Relaxed structures from a DFT study of Ti at the coincidence interface of Cu(111) with bcc Ta(110)

They can include metastable forms and reference structures, such as a clean host or a free molecule. Learned potentials proposed many of the starting structures, and made any amorphous part.

A periodic cell (Cu97Ta40Ti), relaxed in r2SCAN with the first 24 atoms held:
138
Lattice="7.5846 4.379 0 -2.5282 8.7579 0 0.9129 1.7468 23.9855" pbc="T T T"
Ta 0.338 3.872 20.048
Ta 3.619 4.77 20.002
Ta 6.896 5.652 20.015
Ta 4.634 7.392 20.05
Ta -0.975 8.268 20.037
Ta 0.043 10.903 19.997
Ta 3.338 11.817 20.033
Ta 1.357 6.507 20.109
Ta 2.33 9.189 20.098
Ta 5.619 10.016 20.083
Cu 1.108 2.26 22.237
Cu 2.27 4.449 22.222
Cu 5.094 4.63 22.236
Cu 1.385 11.192 22.22
Cu 3.554 6.615 22.31
Cu 6.22 6.824 22.319
Cu 0.084 9.008 22.298
Cu 5.026 13.202 22.303
Cu 4.904 8.844 22.408
Cu 3.815 10.988 22.425
Cu 6.289 11.154 22.401
Cu 7.389 9.021 22.455
Cu 1.112 6.769 22.619
Cu 2.482 8.844 22.604
Cu 2.821 2.089 0.336
Cu 0.26 2.045 0.408
Cu 4.076 4.248 0.399
Cu 6.601 4.239 0.392
Cu -0.959 8.672 0.373
Cu 2.819 10.815 0.415
Cu 1.534 4.209 0.498
Cu 2.818 6.382 0.549
Cu 5.323 6.419 0.506
Cu 1.544 8.65 0.5
Cu 4.088 8.603 0.51
Cu 5.364 10.841 0.451
Cu -1.017 4.242 0.59
Cu 0.258 6.462 0.599
Cu 1.574 1.346 2.459
Cu 2.838 3.517 2.493
Cu 5.364 3.522 2.479
Cu 6.629 5.702 2.507
Cu 1.557 10.101 2.501
Cu 4.077 10.087 2.519
Cu 5.362 12.291 2.487
Cu 0.289 3.504 2.552
Cu -1.004 5.708 2.599
Cu 1.541 5.69 2.577
Cu 4.086 5.687 2.553
Cu 0.275 7.917 2.565
Cu 2.799 7.885 2.557
Cu 5.322 7.879 2.587
Cu 0.322 0.604 4.553
Cu 1.579 2.793 4.561
Cu 4.107 2.787 4.551
Cu 0.281 4.974 4.62
Cu 2.822 4.972 4.593
Cu 5.371 4.977 4.565
Cu -0.983 7.165 4.634
Cu 1.537 7.154 4.627
Cu 4.065 7.154 4.621
Cu 6.614 7.166 4.594
Cu 2.815 9.342 4.591
Cu 5.324 9.347 4.638
Cu 0.294 9.367 4.581
Cu 4.099 11.541 4.564
Cu 0.317 2.071 6.604
Cu 2.838 2.061 6.626
Cu 4.106 4.244 6.596
Cu 6.649 4.24 6.598
Cu 1.56 4.258 6.644
Cu 5.358 6.442 6.632
Cu 2.84 10.78 6.623
Cu 0.286 6.428 6.721
Cu 2.807 6.425 6.682
Cu -0.965 8.619 6.677
Cu 1.544 8.609 6.655
Cu 4.071 8.604 6.709
Cu 6.618 8.635 6.669
Cu 5.338 10.792 6.716
Cu 2.831 3.554 8.641
Cu 6.657 5.709 8.616
Cu 2.862 12.23 8.583
Cu 1.546 1.347 8.681
Cu 0.328 3.53 8.7
Cu 4.114 5.719 8.674
Cu 5.411 7.907 8.736
Cu 1.559 10.049 8.674
Cu -0.947 5.712 8.811
Cu 1.585 5.699 8.812
Cu 0.293 7.889 8.782
Cu 2.792 7.87 8.774
Cu 4.074 10.01 8.842
Cu 5.332 12.241 8.751
Cu 5.452 4.883 10.566
Cu 1.564 11.588 10.565
Cu 0.19 9.471 10.748
Cu 1.664 2.846 10.784
Cu 6.759 7.058 10.758
Cu 5.318 13.681 10.79
Cu 0.344 4.874 10.881
Cu 2.999 5.011 10.881
Cu -0.984 7.271 10.885
Ti 4.198 7.259 10.909
Cu 3.978 11.427 10.891
Cu 1.474 7.061 10.973
Cu 2.598 9.305 10.961
Cu 5.488 9.447 10.963
Ta 0.948 1.705 13.111
Ta 1.911 4.329 13.133
Ta 5.237 5.229 13.073
Ta 0.717 8.689 13.14
Ta 1.679 11.314 13.082
Ta 5.035 12.227 13.148
Ta -0.327 6.099 13.181
Ta 6.21 7.873 13.171
Ta 3.984 9.597 13.182
Ta 2.975 6.961 13.256
Ta 0.306 3.902 15.434
Ta 3.609 4.752 15.415
Ta 6.887 5.652 15.405
Ta -0.94 8.277 15.442
Ta 0.055 10.895 15.397
Ta 3.346 11.786 15.409
Ta 1.343 6.526 15.471
Ta 4.616 7.402 15.493
Ta 2.339 9.171 15.479
Ta 5.618 10.037 15.477
Ta 0.954 1.708 17.719
Ta 1.961 4.341 17.737
Ta 5.243 5.212 17.725
Ta 1.699 11.341 17.718
Ta 4.997 12.222 17.744
Ta -0.311 6.081 17.8
Ta 2.969 6.973 17.788
Ta 6.256 7.836 17.764
Ta 0.697 8.709 17.778
Ta 3.978 9.603 17.801

A periodic cell (Cu97Ta40Ti), relaxed in r2SCAN with the first 24 atoms held:
138
Lattice="7.5846 4.379 0 -2.5282 8.7579 0 0.9129 1.7468 23.9855" pbc="T T T"
Ta 0.338 3.872 20.048
Ta 3.619 4.77 20.002
Ta 6.896 5.652 20.015
Ta 4.634 7.392 20.05
Ta -0.975 8.268 20.037
Ta 0.043 10.903 19.997
Ta 3.338 11.817 20.033
Ta 1.357 6.507 20.109
Ta 2.33 9.189 20.098
Ta 5.619 10.016 20.083
Cu 1.108 2.26 22.237
Cu 2.27 4.449 22.222
Cu 5.094 4.63 22.236
Cu 1.385 11.192 22.22
Cu 3.554 6.615 22.31
Cu 6.22 6.824 22.319
Cu 0.084 9.008 22.298
Cu 5.026 13.202 22.303
Cu 4.904 8.844 22.408
Cu 3.815 10.988 22.425
Cu 6.289 11.154 22.401
Cu 7.389 9.021 22.455
Cu 1.112 6.769 22.619
Cu 2.482 8.844 22.604
Cu 2.817 2.097 0.331
Cu 0.26 2.052 0.412
Cu 6.599 4.245 0.391
Cu 4.074 4.256 0.401
Cu -0.961 8.68 0.371
Cu 2.816 10.822 0.413
Cu 1.532 4.218 0.499
Cu 5.321 6.428 0.504
Cu 4.086 8.608 0.511
Cu 1.544 8.658 0.5
Cu 5.362 10.849 0.451
Cu -1.021 4.25 0.59
Cu 2.816 6.391 0.551
Cu 0.255 6.469 0.597
Cu 1.573 1.359 2.464
Cu 0.283 3.518 2.55
Cu 2.834 3.528 2.49
Cu 5.36 3.535 2.478
Cu 6.623 5.716 2.505
Cu 1.552 10.116 2.501
Cu 4.073 10.1 2.515
Cu 5.358 12.306 2.485
Cu -1.009 5.721 2.598
Cu 1.533 5.704 2.581
Cu 4.082 5.703 2.552
Cu 0.272 7.932 2.558
Cu 2.795 7.898 2.559
Cu 5.319 7.892 2.591
Cu 0.316 0.623 4.552
Cu 1.568 2.813 4.556
Cu 4.1 2.81 4.553
Cu 0.265 4.991 4.627
Cu 2.817 4.985 4.585
Cu 5.365 4.997 4.565
Cu -0.983 7.19 4.621
Cu 1.531 7.174 4.627
Cu 4.058 7.173 4.623
Cu 6.609 7.183 4.6
Cu 0.294 9.381 4.588
Cu 2.809 9.363 4.588
Cu 5.316 9.366 4.637
Cu 4.096 11.561 4.557
Cu 0.312 2.092 6.609
Cu 2.826 2.09 6.612
Cu 1.543 4.282 6.633
Cu 4.098 4.274 6.607
Cu 6.642 4.263 6.596
Cu 5.346 6.468 6.64
Cu 2.835 10.815 6.611
Cu 2.797 6.436 6.669
Cu 0.274 6.455 6.72
Cu -0.965 8.647 6.68
Cu 1.551 8.627 6.673
Cu 4.064 8.626 6.708
Cu 6.589 8.654 6.692
Cu 5.347 10.831 6.687
Cu 2.805 3.586 8.63
Cu 6.644 5.729 8.607
Cu 2.845 12.262 8.596
Cu 1.543 1.373 8.697
Cu 0.3 3.555 8.686
Cu 4.097 5.751 8.68
Cu 1.548 10.098 8.661
Cu 5.335 12.278 8.748
Cu -0.963 5.75 8.813
Cu 1.551 5.72 8.794
Cu 0.309 7.933 8.805
Cu 2.824 7.857 8.786
Cu 5.364 7.939 8.791
Cu 4.087 10.081 8.764
Cu 4.031 2.903 10.581
Cu 5.405 4.946 10.558
Cu 6.742 7.068 10.721
Cu 1.626 2.894 10.769
Cu 0.176 9.511 10.799
Cu 5.291 13.714 10.798
Cu 0.305 4.887 10.875
Cu 2.964 5.123 10.86
Cu -0.994 7.29 10.89
Ti 2.706 9.292 10.914
Cu 3.957 11.525 10.882
Cu 1.452 7.071 10.967
Cu 4.309 7.227 10.961
Cu 5.434 9.482 10.965
Ta 0.95 1.712 13.11
Ta 1.924 4.321 13.132
Ta 5.28 5.223 13.073
Ta 6.242 7.856 13.124
Ta 1.73 11.306 13.088
Ta 5.039 12.218 13.145
Ta -0.306 6.07 13.18
Ta 2.967 6.938 13.191
Ta 0.742 8.665 13.185
Ta 3.979 9.572 13.254
Ta 0.312 3.89 15.432
Ta 3.613 4.754 15.394
Ta 6.9 5.65 15.398
Ta -0.938 8.265 15.442
Ta 0.069 10.892 15.404
Ta 3.353 11.789 15.43
Ta 1.335 6.507 15.482
Ta 4.621 7.371 15.468
Ta 2.343 9.14 15.505
Ta 5.61 10.018 15.467
Ta 0.954 1.705 17.72
Ta 1.963 4.335 17.728
Ta 5.247 5.21 17.713
Ta 1.701 11.34 17.731
Ta -0.313 6.071 17.799
Ta 2.97 6.966 17.791
Ta 6.258 7.832 17.764
Ta 0.698 8.705 17.778
Ta 3.979 9.596 17.799
Ta 5.001 12.216 17.754

A periodic cell (Cu97Ta40Ti), relaxed in r2SCAN with the first 24 atoms held:
138
Lattice="7.5846 4.379 0 -2.5282 8.7579 0 0.9129 1.7468 23.9855" pbc="T T T"
Ta 0.338 3.872 20.048
Ta 3.619 4.77 20.002
Ta 6.896 5.652 20.015
Ta 4.634 7.392 20.05
Ta -0.975 8.268 20.037
Ta 0.043 10.903 19.997
Ta 3.338 11.817 20.033
Ta 1.357 6.507 20.109
Ta 2.33 9.189 20.098
Ta 5.619 10.016 20.083
Cu 1.108 2.26 22.237
Cu 2.27 4.449 22.222
Cu 5.094 4.63 22.236
Cu 1.385 11.192 22.22
Cu 3.554 6.615 22.31
Cu 6.22 6.824 22.319
Cu 0.084 9.008 22.298
Cu 5.026 13.202 22.303
Cu 4.904 8.844 22.408
Cu 3.815 10.988 22.425
Cu 6.289 11.154 22.401
Cu 7.389 9.021 22.455
Cu 1.112 6.769 22.619
Cu 2.482 8.844 22.604
Cu 2.811 2.106 0.334
Cu 0.254 2.061 0.413
Cu 4.068 4.263 0.4
Cu 6.593 4.255 0.392
Cu -0.967 8.688 0.37
Cu 2.809 10.829 0.411
Cu 5.355 10.858 0.45
Cu 1.525 4.228 0.499
Cu 5.315 6.435 0.502
Cu 4.082 8.618 0.509
Cu 1.536 8.666 0.501
Cu -1.025 4.257 0.59
Cu 2.809 6.4 0.554
Cu 0.249 6.479 0.594
Cu 1.561 1.373 2.465
Cu 2.82 3.547 2.491
Cu 5.347 3.548 2.478
Cu 6.612 5.731 2.506
Cu 1.539 10.132 2.505
Cu 4.059 10.116 2.516
Cu 5.345 12.32 2.486
Cu 0.277 3.533 2.554
Cu -1.02 5.738 2.589
Cu 1.522 5.722 2.581
Cu 4.071 5.718 2.552
Cu 0.258 7.947 2.561
Cu 2.785 7.919 2.556
Cu 5.307 7.906 2.586
Cu 0.296 0.644 4.556
Cu 1.558 2.832 4.566
Cu 4.075 2.836 4.554
Cu 0.25 5.016 4.617
Cu 2.799 5.017 4.591
Cu 5.347 5.013 4.56
Cu -1.007 7.21 4.62
Cu 1.519 7.206 4.62
Cu 4.042 7.197 4.62
Cu 6.594 7.204 4.593
Cu 0.276 9.403 4.597
Cu 2.789 9.387 4.597
Cu 5.299 9.387 4.626
Cu 4.074 11.581 4.56
Cu 0.293 2.119 6.608
Cu 2.808 2.11 6.642
Cu 1.523 4.314 6.628
Cu 4.069 4.306 6.608
Cu 6.614 4.282 6.604
Cu 5.328 6.484 6.618
Cu 2.794 10.85 6.613
Cu 0.264 6.495 6.684
Cu 2.776 6.491 6.684
Cu -0.996 8.668 6.684
Cu 1.531 8.665 6.701
Cu 4.038 8.656 6.703
Cu 6.575 8.679 6.668
Cu 5.311 10.852 6.687
Cu 5.329 3.546 8.608
Cu 2.771 3.624 8.638
Cu 6.627 5.754 8.595
Cu 1.51 1.397 8.703
Cu 0.276 3.598 8.685
Cu -0.964 5.782 8.749
Cu 4.061 5.798 8.666
Cu 5.343 7.949 8.733
Cu 1.525 10.129 8.719
Cu 1.539 5.779 8.77
Cu 0.271 7.967 8.792
Cu 4.016 10.12 8.752
Cu 5.297 12.281 8.778
Cu 2.808 7.941 8.865
Cu 5.371 5.028 10.537
Cu 3.982 2.957 10.607
Cu 6.7 7.113 10.712
Cu 1.562 2.907 10.769
Cu 2.931 5.135 10.846
Cu 0.181 9.565 10.8
Cu 5.263 13.72 10.803
Cu 0.336 4.974 10.854
Cu 1.474 7.158 10.938
Cu -0.967 7.344 10.913
Cu 4.228 7.256 10.943
Ti 5.363 9.52 10.903
Cu 3.836 11.564 10.925
Cu 2.617 9.35 10.995
Ta 0.98 1.667 13.107
Ta 1.953 4.293 13.13
Ta 5.237 5.175 13.06
Ta 1.731 11.283 13.094
Ta -0.315 6.057 13.202
Ta 2.955 6.923 13.173
Ta 6.25 7.835 13.152
Ta 0.711 8.665 13.168
Ta 5.041 12.176 13.151
Ta 4.014 9.552 13.257
Ta 0.328 3.876 15.44
Ta 3.612 4.738 15.396
Ta 6.894 5.636 15.386
Ta 0.078 10.876 15.403
Ta 3.359 11.775 15.432
Ta 1.339 6.499 15.473
Ta 4.619 7.359 15.465
Ta -0.94 8.26 15.455
Ta 2.364 9.131 15.469
Ta 5.638 10.008 15.509
Ta 0.957 1.699 17.714
Ta 1.97 4.329 17.734
Ta 5.247 5.2 17.71
Ta 1.705 11.33 17.731
Ta -0.305 6.071 17.804
Ta 2.971 6.96 17.783
Ta 6.261 7.825 17.766
Ta 0.704 8.703 17.779
Ta 3.984 9.59 17.801
Ta 5 12.212 17.757

A periodic cell (Cu97Ta40Ti), relaxed in r2SCAN with the first 24 atoms held:
138
Lattice="7.5846 4.379 0 -2.5282 8.7579 0 0.9129 1.7468 23.9855" pbc="T T T"
Ta 0.338 3.872 20.048
Ta 3.619 4.77 20.002
Ta 6.896 5.652 20.015
Ta 4.634 7.392 20.05
Ta -0.975 8.268 20.037
Ta 0.043 10.903 19.997
Ta 3.338 11.817 20.033
Ta 1.357 6.507 20.109
Ta 2.33 9.189 20.098
Ta 5.619 10.016 20.083
Cu 1.108 2.26 22.237
Cu 2.27 4.449 22.222
Cu 5.094 4.63 22.236
Cu 1.385 11.192 22.22
Cu 3.554 6.615 22.31
Cu 6.22 6.824 22.319
Cu 0.084 9.008 22.298
Cu 5.026 13.202 22.303
Cu 4.904 8.844 22.408
Cu 3.815 10.988 22.425
Cu 6.289 11.154 22.401
Cu 7.389 9.021 22.455
Cu 1.112 6.769 22.619
Cu 2.482 8.844 22.604
Cu 2.83 2.087 0.334
Cu 0.271 2.038 0.41
Cu 4.085 4.243 0.399
Cu 6.611 4.234 0.391
Cu -0.948 8.667 0.368
Cu 2.829 10.809 0.413
Cu 5.375 10.837 0.45
Cu 1.543 4.204 0.495
Cu 5.331 6.415 0.504
Cu 1.555 8.645 0.502
Cu 4.099 8.596 0.509
Cu -1.008 4.235 0.592
Cu 2.826 6.376 0.551
Cu 0.27 6.457 0.598
Cu 1.595 1.334 2.455
Cu 2.855 3.509 2.491
Cu 5.383 3.513 2.477
Cu 6.642 5.695 2.502
Cu 1.578 10.094 2.499
Cu 4.097 10.078 2.517
Cu 5.382 12.283 2.482
Cu 0.306 3.492 2.552
Cu -0.983 5.699 2.594
Cu 1.556 5.676 2.58
Cu 4.104 5.679 2.556
Cu 0.295 7.907 2.562
Cu 2.819 7.875 2.556
Cu 5.339 7.868 2.593
Cu 0.344 0.596 4.54
Cu 1.606 2.771 4.553
Cu 4.133 2.78 4.552
Cu 0.299 4.951 4.626
Cu 2.846 4.956 4.595
Cu 5.396 4.965 4.569
Cu 1.567 7.137 4.619
Cu 4.09 7.14 4.63
Cu 6.636 7.149 4.603
Cu -0.955 7.152 4.623
Cu 0.33 9.35 4.579
Cu 2.848 9.33 4.585
Cu 5.357 9.335 4.635
Cu 4.129 11.53 4.556
Cu 2.88 2.039 6.62
Cu 0.35 2.052 6.606
Cu 1.59 4.218 6.629
Cu 4.137 4.238 6.611
Cu 6.684 4.228 6.59
Cu -0.932 8.611 6.643
Cu 2.88 10.772 6.609
Cu 0.318 6.401 6.695
Cu 2.846 6.402 6.691
Cu 5.382 6.425 6.656
Cu 1.599 8.581 6.652
Cu 4.12 8.594 6.702
Cu 6.638 8.605 6.704
Cu 5.382 10.781 6.706
Cu 2.874 3.525 8.641
Cu 6.696 5.684 8.614
Cu 2.903 12.223 8.578
Cu 0.353 3.49 8.719
Cu 4.148 5.709 8.732
Cu 0.328 7.872 8.721
Cu 1.619 10.015 8.653
Cu -0.93 10.084 8.673
Cu 5.383 12.232 8.734
Cu 1.618 5.636 8.756
Cu -0.898 5.69 8.819
Cu 2.887 7.848 8.783
Cu 5.424 7.883 8.803
Cu 4.126 10.02 8.799
Cu 1.626 11.532 10.538
Cu 5.519 4.858 10.583
Cu 0.274 9.443 10.732
Cu 1.715 2.845 10.789
Cu 6.771 6.995 10.774
Cu 5.411 13.678 10.772
Cu 0.337 4.816 10.907
Cu 3.1 4.987 10.926
Ti 1.553 7.04 10.912
Cu -0.983 7.225 10.875
Cu 2.741 9.287 10.928
Cu 5.471 9.403 10.942
Cu 4.029 11.441 10.862
Cu 4.311 7.215 10.986
Ta 0.923 1.749 13.102
Ta 5.218 5.246 13.079
Ta 1.705 11.351 13.059
Ta 4.998 12.256 13.143
Ta 1.91 4.366 13.153
Ta -0.329 6.102 13.203
Ta 6.237 7.873 13.156
Ta 0.706 8.698 13.169
Ta 3.993 9.614 13.177
Ta 2.941 6.979 13.256
Ta 0.307 3.905 15.448
Ta 3.6 4.765 15.421
Ta 6.875 5.668 15.399
Ta -0.961 8.287 15.448
Ta 0.06 10.904 15.384
Ta 3.34 11.801 15.406
Ta 1.315 6.534 15.511
Ta 4.591 7.411 15.46
Ta 2.337 9.18 15.477
Ta 5.611 10.043 15.472
Ta 0.949 1.712 17.713
Ta 1.96 4.344 17.743
Ta 5.24 5.218 17.726
Ta 1.697 11.348 17.714
Ta 4.989 12.228 17.75
Ta -0.32 6.082 17.805
Ta 2.962 6.977 17.793
Ta 6.249 7.836 17.764
Ta 0.693 8.716 17.779
Ta 3.976 9.607 17.794

A periodic cell (Cu97Ta40Ti), relaxed in r2SCAN with the first 24 atoms held:
138
Lattice="7.5846 4.379 0 -2.5282 8.7579 0 0.9129 1.7468 23.9855" pbc="T T T"
Ta 0.338 3.872 20.048
Ta 3.619 4.77 20.002
Ta 6.896 5.652 20.015
Ta 4.634 7.392 20.05
Ta -0.975 8.268 20.037
Ta 0.043 10.903 19.997
Ta 3.338 11.817 20.033
Ta 1.357 6.507 20.109
Ta 2.33 9.189 20.098
Ta 5.619 10.016 20.083
Cu 1.108 2.26 22.237
Cu 2.27 4.449 22.222
Cu 5.094 4.63 22.236
Cu 1.385 11.192 22.22
Cu 3.554 6.615 22.31
Cu 6.22 6.824 22.319
Cu 0.084 9.008 22.298
Cu 5.026 13.202 22.303
Cu 4.904 8.844 22.408
Cu 3.815 10.988 22.425
Cu 6.289 11.154 22.401
Cu 7.389 9.021 22.455
Cu 1.112 6.769 22.619
Cu 2.482 8.844 22.604
Cu 2.821 2.089 0.332
Cu 0.261 2.044 0.409
Cu 4.076 4.249 0.4
Cu 6.602 4.238 0.391
Cu -0.958 8.672 0.374
Cu 2.82 10.814 0.415
Cu 1.534 4.21 0.498
Cu 5.325 6.42 0.507
Cu 4.09 8.602 0.509
Cu 1.545 8.65 0.504
Cu 5.364 10.841 0.453
Cu -1.017 4.241 0.593
Cu 2.817 6.382 0.552
Cu 0.261 6.463 0.596
Cu 1.575 1.349 2.458
Cu 2.84 3.514 2.487
Cu 5.365 3.523 2.48
Cu 6.629 5.702 2.508
Cu 1.56 10.102 2.504
Cu 4.08 10.088 2.521
Cu 5.363 12.292 2.488
Cu 0.29 3.504 2.554
Cu -0.998 5.71 2.592
Cu 1.54 5.691 2.583
Cu 4.087 5.69 2.555
Cu 0.276 7.916 2.566
Cu 2.801 7.886 2.558
Cu 5.322 7.879 2.591
Cu 0.321 0.606 4.553
Cu 1.579 2.792 4.562
Cu 4.109 2.787 4.557
Cu 0.277 4.972 4.63
Cu 2.824 4.963 4.585
Cu 5.37 4.979 4.569
Cu -0.979 7.166 4.63
Cu 1.542 7.156 4.629
Cu 4.066 7.156 4.628
Cu 6.613 7.166 4.6
Cu 2.819 9.343 4.596
Cu 0.296 9.367 4.577
Cu 5.335 9.352 4.631
Cu 4.102 11.542 4.565
Cu 0.319 2.067 6.606
Cu 2.843 2.058 6.623
Cu 1.558 4.247 6.638
Cu 4.11 4.241 6.605
Cu 6.646 4.24 6.6
Cu 5.356 6.447 6.647
Cu 2.846 10.783 6.628
Cu 0.292 6.428 6.717
Cu 2.812 6.408 6.683
Cu -0.964 8.62 6.668
Cu 1.552 8.606 6.672
Cu 4.088 8.611 6.71
Cu 6.613 8.628 6.694
Cu 5.349 10.8 6.707
Cu 2.829 3.573 8.64
Cu 6.666 5.689 8.616
Cu 2.86 12.223 8.604
Cu 1.56 1.356 8.682
Cu 0.327 3.5 8.701
Cu 4.14 5.692 8.686
Cu 1.557 10.081 8.688
Cu 5.33 12.265 8.747
Cu -0.959 5.702 8.809
Cu 1.535 5.666 8.806
Cu 0.255 7.885 8.782
Cu 5.416 7.894 8.798
Cu 4.107 10.063 8.829
Ti 2.825 7.854 8.892
Cu 5.445 4.914 10.581
Cu 1.537 11.609 10.588
Cu 0.214 9.451 10.749
Cu 1.661 2.86 10.779
Cu 6.759 7.04 10.757
Cu 5.335 13.679 10.796
Cu 0.312 4.861 10.892
Cu 3.004 5.103 10.864
Cu -1.019 7.237 10.886
Cu 3.938 11.448 10.911
Cu 1.432 7.055 10.998
Cu 4.315 7.245 11.012
Cu 2.631 9.284 11.03
Cu 5.425 9.428 10.95
Ta 0.955 1.722 13.104
Ta 1.919 4.352 13.137
Ta 5.234 5.245 13.089
Ta 1.722 11.331 13.098
Ta -0.334 6.088 13.193
Ta 2.952 6.959 13.199
Ta 6.247 7.866 13.157
Ta 0.713 8.692 13.157
Ta 4.003 9.596 13.212
Ta 5.016 12.228 13.158
Ta 0.317 3.905 15.438
Ta 3.604 4.768 15.406
Ta 6.893 5.662 15.401
Ta -0.947 8.28 15.444
Ta 0.066 10.899 15.396
Ta 3.349 11.791 15.422
Ta 1.329 6.526 15.482
Ta 4.611 7.394 15.465
Ta 2.343 9.159 15.474
Ta 5.617 10.034 15.481
Ta 0.956 1.712 17.719
Ta 1.964 4.342 17.734
Ta 5.245 5.214 17.719
Ta 1.7 11.343 17.722
Ta -0.312 6.08 17.802
Ta 2.969 6.973 17.786
Ta 6.256 7.836 17.764
Ta 0.697 8.712 17.775
Ta 3.978 9.601 17.796
Ta 4.996 12.225 17.751

A periodic cell (Cu97Ta40Ti), relaxed in r2SCAN with the first 24 atoms held:
138
Lattice="7.5846 4.379 0 -2.5282 8.7579 0 0.9129 1.7468 23.9855" pbc="T T T"
Ta 0.338 3.872 20.048
Ta 3.619 4.77 20.002
Ta 6.896 5.652 20.015
Ta 4.634 7.392 20.05
Ta -0.975 8.268 20.037
Ta 0.043 10.903 19.997
Ta 3.338 11.817 20.033
Ta 1.357 6.507 20.109
Ta 2.33 9.189 20.098
Ta 5.619 10.016 20.083
Cu 1.108 2.26 22.237
Cu 2.27 4.449 22.222
Cu 5.094 4.63 22.236
Cu 1.385 11.192 22.22
Cu 3.554 6.615 22.31
Cu 6.22 6.824 22.319
Cu 0.084 9.008 22.298
Cu 5.026 13.202 22.303
Cu 4.904 8.844 22.408
Cu 3.815 10.988 22.425
Cu 6.289 11.154 22.401
Cu 7.389 9.021 22.455
Cu 1.112 6.769 22.619
Cu 2.482 8.844 22.604
Cu 2.813 2.1 0.335
Cu 0.256 2.055 0.411
Cu 6.595 4.248 0.393
Cu 4.068 4.257 0.397
Cu -0.967 8.683 0.373
Cu 2.81 10.825 0.414
Cu 5.357 10.852 0.45
Cu 1.526 4.222 0.498
Cu 5.316 6.432 0.504
Cu 4.081 8.612 0.512
Cu 1.539 8.662 0.498
Cu -1.023 4.253 0.593
Cu 2.81 6.396 0.554
Cu 0.25 6.473 0.598
Cu 1.563 1.367 2.466
Cu 2.821 3.541 2.49
Cu 5.351 3.541 2.481
Cu 4.074 5.705 2.547
Cu 6.614 5.724 2.505
Cu 1.542 10.122 2.505
Cu 4.062 10.107 2.518
Cu 5.348 12.312 2.487
Cu 0.277 3.523 2.555
Cu -1.019 5.729 2.597
Cu 1.524 5.712 2.583
Cu 0.264 7.941 2.558
Cu 2.785 7.909 2.563
Cu 5.309 7.9 2.59
Cu 4.079 2.823 4.549
Cu 0.301 0.632 4.554
Cu 1.559 2.822 4.566
Cu 0.25 5.003 4.627
Cu 2.799 5.002 4.592
Cu 5.351 5.002 4.565
Cu -0.996 7.203 4.618
Cu 1.517 7.189 4.633
Cu 4.044 7.175 4.612
Cu 6.594 7.194 4.598
Cu 0.282 9.393 4.594
Cu 2.795 9.375 4.599
Cu 5.301 9.375 4.638
Cu 4.079 11.569 4.563
Cu 0.294 2.104 6.608
Cu 2.811 2.096 6.633
Cu 1.527 4.295 6.633
Cu 4.074 4.289 6.603
Cu 6.623 4.269 6.601
Cu 5.332 6.47 6.63
Cu 2.803 10.83 6.626
Cu 0.26 6.47 6.713
Cu 2.776 6.461 6.681
Cu 1.539 8.645 6.697
Cu 4.044 8.622 6.708
Cu -0.982 8.661 6.677
Cu 6.572 8.668 6.69
Cu 5.327 10.841 6.695
Cu 2.791 3.618 8.641
Cu 5.329 3.56 8.605
Cu 6.627 5.731 8.607
Cu 1.509 1.401 8.702
Cu 0.292 3.559 8.684
Cu 4.067 5.805 8.671
Cu 1.484 10.102 8.709
Cu 1.542 5.728 8.783
Cu -0.953 5.752 8.82
Cu 0.26 7.935 8.795
Cu 5.373 7.916 8.771
Cu 5.329 12.314 8.762
Cu 2.756 7.885 8.861
Ti 4.043 10.086 8.877
Cu 4.01 2.908 10.6
Cu 5.365 5.011 10.55
Cu 6.711 7.112 10.725
Cu 1.598 2.891 10.776
Cu 0.154 9.506 10.798
Cu 5.243 13.72 10.822
Cu 0.331 4.924 10.866
Cu 2.954 5.151 10.851
Cu -1.032 7.305 10.903
Cu 4.251 7.338 10.944
Cu 1.438 7.123 10.958
Cu 2.594 9.318 11.01
Cu 5.464 9.507 11.014
Cu 3.862 11.545 10.988
Ta 0.964 1.688 13.112
Ta 1.967 4.309 13.127
Ta 5.256 5.201 13.069
Ta 1.746 11.28 13.099
Ta -0.293 6.057 13.186
Ta 2.957 6.94 13.182
Ta 6.252 7.844 13.153
Ta 0.71 8.655 13.179
Ta 4.009 9.557 13.207
Ta 5.053 12.192 13.191
Ta 0.335 3.883 15.433
Ta 3.621 4.745 15.397
Ta 6.897 5.64 15.395
Ta 0.078 10.881 15.401
Ta 3.362 11.765 15.431
Ta 1.345 6.504 15.475
Ta 4.619 7.375 15.456
Ta -0.938 8.257 15.457
Ta 2.354 9.133 15.48
Ta 5.637 10.002 15.483
Ta 0.958 1.702 17.721
Ta 1.973 4.334 17.732
Ta 5.247 5.204 17.715
Ta 1.705 11.332 17.726
Ta -0.306 6.069 17.803
Ta 2.974 6.963 17.781
Ta 6.263 7.826 17.759
Ta 0.702 8.701 17.78
Ta 3.986 9.59 17.799
Ta 5.001 12.213 17.753
